Relaxed surfaces of VAsO5 (Pnma)

Miller indices refer to the conventional cell with roughly a = 7.7 Å, b = 6.4 Å, c = 7.5 Å. A slab's termination, or an adsorbate's site, needn't be the most stable one. Unless it was free, the lattice is the bulk crystal's, which may come from another functional.

A (100) slab (8 As, 40 O and 8 V atoms), relaxed in r2SCAN:
56
Lattice="6.3367 0 0 0 7.3282 0 0 0 31.1724" pbc="T T F"
O 4.753 7.027 6.953
As 4.753 0.579 8.289
O 3.231 1.509 8.385
O 6.274 1.509 8.385
O 4.753 4.755 8.813
V 1.584 1.812 9.084
O 1.584 3.567 9.353
O 4.753 7.181 9.853
V 4.753 5.385 10.232
O 1.584 1.199 10.532
O 0.256 5.571 10.678
O 2.913 5.571 10.678
As 1.584 4.571 10.758
O 4.753 3.681 11.165
O 1.584 3.657 12.156
O 3.416 1.789 12.61
O 6.089 1.789 12.61
As 4.753 2.805 12.588
O 4.753 6.108 12.741
V 1.584 1.927 13.02
O 1.584 0.098 13.257
O 4.753 3.767 13.99
V 4.753 5.601 14.226
O 1.584 2.43 14.507
O 0.253 5.445 14.635
O 2.915 5.445 14.635
As 1.584 6.46 14.656
O 4.753 7.311 15.091
O 1.584 0.018 16.082
As 4.753 0.868 16.516
O 3.421 1.883 16.538
O 6.084 1.883 16.538
O 4.753 4.898 16.666
V 1.584 1.728 16.946
O 1.584 3.561 17.183
O 4.753 7.23 17.916
V 4.753 5.401 18.153
O 1.584 1.22 18.431
As 1.584 4.523 18.584
O 0.248 5.539 18.562
O 2.92 5.539 18.562
O 4.753 3.671 19.016
O 1.584 3.648 20.007
As 4.753 2.757 20.414
O 3.424 1.757 20.495
O 6.081 1.757 20.495
O 4.753 6.13 20.641
V 1.584 1.943 20.94
O 1.584 0.147 21.319
O 4.753 3.761 21.82
V 4.753 5.516 22.088
O 1.584 2.574 22.36
O 0.062 5.819 22.787
O 3.106 5.819 22.787
As 1.584 6.749 22.883
O 1.584 0.302 24.22

A (101) slab (8 As, 40 O and 8 V atoms), relaxed in r2SCAN with the first 20 atoms held:
56
Lattice="6.3367 0 0 0 10.7116 0 0 0 25.5952" pbc="T T F"
O 0.254 6.648 10.855
O 2.914 6.648 10.855
O 1.584 1.754 11.157
As 4.753 9.94 11.397
O 4.753 8.262 11.651
O 4.753 3.035 11.789
O 3.422 10.629 12.145
O 6.083 10.629 12.145
V 1.584 10.235 12.305
O 4.753 5.545 12.625
O 1.584 8.81 12.97
V 4.753 4.121 13.29
O 0.254 3.727 13.45
O 2.914 3.727 13.45
O 1.584 0.609 13.806
O 1.584 6.094 13.944
As 1.584 4.416 14.198
O 4.753 1.89 14.438
O 3.422 7.708 14.74
O 6.083 7.708 14.74
O 4.753 0.434 7.283
O 0.216 9.399 8.102
O 2.953 9.399 8.102
V 4.753 9.876 8.177
O 1.584 6.218 8.37
O 1.584 1.087 8.567
As 1.584 10.138 8.811
O 4.753 7.656 9.079
O 3.42 2.703 9.363
O 6.085 2.703 9.363
V 1.584 2.594 9.834
O 4.753 5.053 9.796
O 4.753 10.586 9.803
As 1.584 6.012 9.969
As 4.753 3.405 10.109
O 1.584 4.297 10.44
V 4.753 6.828 10.442
O 1.584 9.693 10.434
O 4.753 4.663 15.162
V 1.584 7.528 15.153
O 4.753 10.059 15.155
As 1.584 0.239 15.486
As 4.753 8.344 15.626
V 4.753 1.051 15.761
O 1.584 3.769 15.792
O 1.584 9.302 15.799
O 0.251 0.942 16.232
O 2.917 0.942 16.232
O 1.584 6.699 16.516
As 4.753 4.218 16.784
O 4.753 2.557 17.029
O 4.753 8.138 17.225
V 1.584 4.48 17.418
O 3.384 4.957 17.493
O 6.121 4.957 17.493
O 1.584 3.21 18.312

A (001) slab (8 As, 40 O and 8 V atoms), relaxed in r2SCAN:
56
Lattice="6.3367 0 0 0 7.8125 0 0 0 29.3223" pbc="T T F"
O 3.323 3.038 7.375
O 6.182 3.038 7.375
O 1.584 1.096 8.008
V 1.584 2.649 7.997
As 4.753 3.037 8.308
O 1.584 5.314 8.426
O 4.753 1.627 9.242
O 4.753 4.448 9.194
O 1.584 3.008 9.707
As 1.584 4.803 9.968
O 4.753 6.848 10.388
V 4.753 5.353 10.879
O 0.241 0.909 10.964
O 2.927 0.909 10.964
O 0.261 5.001 10.995
O 2.908 5.001 10.995
V 4.753 1.352 11.101
O 4.753 2.851 11.574
As 1.584 0.964 11.967
O 4.753 5.558 12.714
O 4.753 0.559 12.846
O 1.584 2.375 12.902
O 1.584 7.366 12.883
As 4.753 6.932 13.714
O 1.584 5.02 14.081
O 3.425 2.995 14.588
O 6.08 2.995 14.588
V 1.584 6.515 14.572
O 3.425 6.901 14.734
O 6.08 6.901 14.734
V 1.584 2.608 14.75
O 1.584 1.114 15.242
As 4.753 3.025 15.609
O 1.584 3.46 16.439
O 1.584 6.281 16.42
O 4.753 4.465 16.476
O 4.753 1.651 16.608
As 1.584 4.87 17.355
O 4.753 6.757 17.748
V 4.753 5.258 18.221
O 0.261 1.095 18.327
O 2.908 1.095 18.327
V 4.753 1.447 18.443
O 0.241 4.815 18.358
O 2.927 4.815 18.358
O 4.753 2.942 18.934
As 1.584 0.897 19.354
O 1.584 6.914 19.615
O 4.753 0.542 20.129
O 4.753 5.533 20.08
O 1.584 1.408 20.897
As 4.753 6.943 21.015
O 1.584 5.002 21.314
V 1.584 6.555 21.325
O 3.323 6.945 21.947
O 6.182 6.945 21.947

A (013) slab (20 As, 100 O and 20 V atoms), relaxed in r2SCAN with the first 48 atoms held:
140
Lattice="7.8125 0 0 0 20.3737 0 0 0 25.0982" pbc="T T F"
O 4.979 2.246 10.82
O 6.74 12.432 10.82
O 6.87 4.192 10.882
O 3.413 9.022 10.858
O 6.238 8.995 10.928
O 4.849 14.379 10.882
O 0.494 19.209 10.858
O 5.481 19.182 10.928
O 2.964 4.154 10.98
O 0.943 14.341 10.98
O 6.87 6.674 11.838
O 4.849 16.861 11.838
O 2.332 1.833 11.891
O 2.964 6.636 11.937
O 1.575 12.019 11.891
O 0.943 16.823 11.937
O 7.319 1.806 11.961
O 1.072 8.582 11.999
O 4.4 11.993 11.961
O 2.834 18.769 11.999
As 6.879 5.067 12.309
As 4.84 15.254 12.309
V 2.567 8.406 12.456
V 1.339 18.593 12.456
V 6.473 8.334 12.642
V 5.246 18.521 12.642
As 0.934 1.486 12.789
As 2.972 11.673 12.789
O 0.494 4.748 13.138
O 4.979 8.158 13.099
O 3.413 14.934 13.138
O 6.74 18.345 13.099
O 5.481 4.721 13.207
O 6.87 10.104 13.161
O 6.238 14.908 13.207
O 4.849 20.291 13.161
O 2.964 10.066 13.26
O 0.943 20.253 13.26
O 4.849 2.4 14.118
O 6.87 12.587 14.118
O 0.943 2.362 14.217
O 2.332 7.745 14.17
O 7.319 7.718 14.24
O 2.964 12.548 14.217
O 1.575 17.932 14.17
O 4.4 17.905 14.24
O 2.834 4.308 14.279
O 1.072 14.495 14.279
O 4.777 3.383 6.189
O 6.942 13.57 6.189
O 5.045 6.461 6.856
O 6.674 16.648 6.856
O 1.837 0.116 7.067
O 2.07 10.303 7.067
O 7.749 6.145 7.414
O 2.466 7.165 7.41
O 3.97 16.332 7.414
O 1.44 17.352 7.41
O 4.584 0.892 7.579
As 4.724 2.673 7.616
O 7.135 11.079 7.579
As 6.995 12.86 7.616
V 4.143 7.078 7.96
V 7.576 17.265 7.96
As 3.089 0.111 8.07
As 0.817 10.298 8.07
V 0.911 7.049 8.227
V 2.995 17.236 8.227
O 0.22 8.674 8.383
O 3.686 18.861 8.383
O 6.116 2.976 8.614
O 3.373 3.061 8.615
O 4.928 8.559 8.588
O 0.534 13.247 8.615
O 5.603 13.163 8.614
O 6.79 18.745 8.588
O 4.083 6.029 9.423
O 7.636 16.216 9.423
O 6.903 0.793 9.543
O 4.816 10.98 9.543
O 2.861 0.693 9.661
O 1.014 2.693 9.723
O 1.046 10.88 9.661
O 2.892 12.88 9.723
O 1.358 6.166 9.768
O 2.549 16.352 9.768
V 2.519 2.452 10.134
As 4.842 9.42 10.063
V 1.387 12.639 10.134
As 6.877 19.607 10.063
V 6.449 2.482 10.317
V 5.27 12.669 10.317
As 2.81 5.726 10.546
As 1.096 15.913 10.546
As 5.002 0.827 14.552
As 6.716 11.014 14.552
V 1.363 4.072 14.781
V 2.543 14.259 14.781
V 5.293 4.101 14.964
As 0.935 7.32 15.036
V 6.425 14.288 14.964
As 2.971 17.507 15.036
O 6.455 0.388 15.331
O 5.264 10.575 15.331
O 6.798 3.86 15.375
O 4.952 5.861 15.437
O 4.92 14.047 15.375
O 6.767 16.047 15.437
O 0.909 5.76 15.556
O 2.997 15.947 15.556
O 3.729 0.525 15.675
O 0.177 10.711 15.675
O 4.44 3.493 16.484
O 1.697 3.578 16.485
O 1.022 8.182 16.51
O 7.279 13.68 16.484
O 2.209 13.764 16.485
O 2.884 18.369 16.51
O 4.126 8.067 16.715
O 7.593 18.253 16.715
V 4.818 9.691 16.871
V 6.901 19.878 16.871
As 4.724 6.443 17.028
As 6.995 16.629 17.028
V 0.236 9.662 17.139
V 3.67 19.849 17.139
As 3.089 3.88 17.482
O 3.228 5.662 17.519
As 0.818 14.067 17.482
O 0.678 15.848 17.519
O 0.063 0.408 17.685
O 6.372 9.575 17.688
O 3.843 10.595 17.685
O 5.346 19.762 17.688
O 5.976 6.437 18.031
O 5.743 16.624 18.031
O 2.768 0.092 18.242
O 1.139 10.279 18.242
O 3.035 3.17 18.91
O 0.871 13.357 18.91
